Relaxed crystal structures

LiTaWO6 (P312), relaxed in r2SCAN:
{"group": "P312", "cell": {"a": 5.171, "c": 4.663}, "sites": [["Li", "1a", 0, 0, 0], ["Ta", "1d", "1/3", "2/3", 0.5], ["W", "1f", "2/3", "1/3", 0.5], ["O", "6l", 0.3717, 0.0092, 0.274]]}

LiLa2TaO6 (P21/c), relaxed in r2SCAN:
{"group": "P2_1/n", "cell": {"a": 5.625, "b": 5.774, "c": 7.963, "beta": 90.33}, "sites": [["Li", "2a", 0, 0, 0], ["Ta", "2d", 0, 0, 0.5], ["La", "4e", 0.4897, 0.0498, 0.2519], ["O", "4e", 0.5938, 0.4688, 0.2398], ["O", "4e", 0.2142, 0.3097, 0.0459], ["O", "4e", 0.1876, 0.2838, 0.4479]]}

LiAc2TaO6 (P21/c), relaxed in r2SCAN:
{"group": "P2_1/n", "cell": {"a": 5.757, "b": 5.765, "c": 8.11, "beta": 89.99}, "sites": [["Li", "2a", 0, 0, 0], ["Ta", "2d", 0, 0, 0.5], ["Ac", "4e", 0.4947, 0.0311, 0.2512], ["O", "4e", 0.5729, 0.4829, 0.2392], ["O", "4e", 0.2284, 0.2942, 0.0371], ["O", "4e", 0.2036, 0.2736, 0.4599]]}

LiAc2TaO6 (R-3), relaxed in r2SCAN:
{"group": "R-3", "cell": {"a": 5.773, "c": 13.809}, "sites": [["Li", "3a", 0, 0, 0], ["Ta", "3b", 0, 0, 0.5], ["Ac", "6c", 0, 0, 0.249], ["O", "18f", 0.2385, 0.3485, 0.0851]]}

LiAc2TaO6 (C2/m), relaxed in r2SCAN:
{"group": "I2/m", "cell": {"a": 5.783, "b": 5.684, "c": 8.105, "beta": 90.01}, "sites": [["Li", "2a", 0, 0, 0], ["Ta", "2c", 0, 0, 0.5], ["Ac", "4i", 0.4927, 0, 0.2516], ["O", "4i", 0.0781, 0, 0.7384], ["O", "8j", 0.261, 0.2567, 0.0425]]}

LiUTaO6 (P312), relaxed in r2SCAN:
{"group": "P312", "cell": {"a": 5.492, "c": 4.635}, "sites": [["Li", "1a", 0, 0, 0], ["Ta", "1d", "1/3", "2/3", 0.5], ["U", "1f", "2/3", "1/3", 0.5], ["O", "6l", 0.3595, -0.0121, 0.2753]]}

LiTaMoO6 (Cm), relaxed in r2SCAN:
{"group": "Cm", "cell": {"a": 9.693, "b": 3.752, "c": 6.655, "beta": 113.01}, "sites": [["Li", "2a", 0, 0, 0], ["Mo", "2a", 0.1388, 0, 0.6057], ["Ta", "2a", 0.7787, 0, 0.313], ["O", "2a", -0.0172, 0, 0.675], ["O", "2a", 0.9542, 0, 0.2668], ["O", "2a", 0.2869, 0, 0.8492], ["O", "2a", 0.6264, 0, 0.0548], ["O", "2a", 0.268, 0, 0.403], ["O", "2a", 0.6535, 0, 0.5322]]}

LiAc2TaO6 (P21/c), relaxed in PBEsol:
{"group": "P2_1/n", "cell": {"a": 5.718, "b": 5.743, "c": 8.051, "beta": 90}, "sites": [["Li", "2a", 0, 0, 0], ["Ta", "2d", 0, 0, 0.5], ["Ac", "4e", 0.4941, 0.0348, 0.2513], ["O", "4e", 0.5752, 0.4808, 0.2404], ["O", "4e", 0.2251, 0.2958, 0.0381], ["O", "4e", 0.2022, 0.2763, 0.4584]]}

LiAc2TaO6 (I4/m), relaxed in r2SCAN:
{"group": "I4/m", "cell": {"a": 5.7, "c": 8.142}, "sites": [["Li", "2a", 0, 0, 0], ["Ta", "2b", 0, 0, 0.5], ["Ac", "4d", 0, 0.5, 0.25], ["O", "4e", 0, 0, 0.2569], ["O", "8h", 0.2054, 0.3146, 0]]}

LiAc2TaO6 (P21/m), relaxed in r2SCAN:
{"group": "P2_1/m", "cell": {"a": 6.061, "b": 7.962, "c": 5.841, "beta": 88.45}, "sites": [["Li", "2a", 0, 0, 0], ["Ta", "2d", 0.5, 0, 0.5], ["Ac", "2e", 0.0371, 0.25, 0.5119], ["Ac", "2e", 0.5854, 0.25, 0.01], ["O", "2e", 0.478, 0.25, 0.5785], ["O", "2e", 0.9655, 0.25, 0.9094], ["O", "4f", 0.327, 0.0397, 0.2279], ["O", "4f", 0.7759, 0.0425, 0.3211]]}
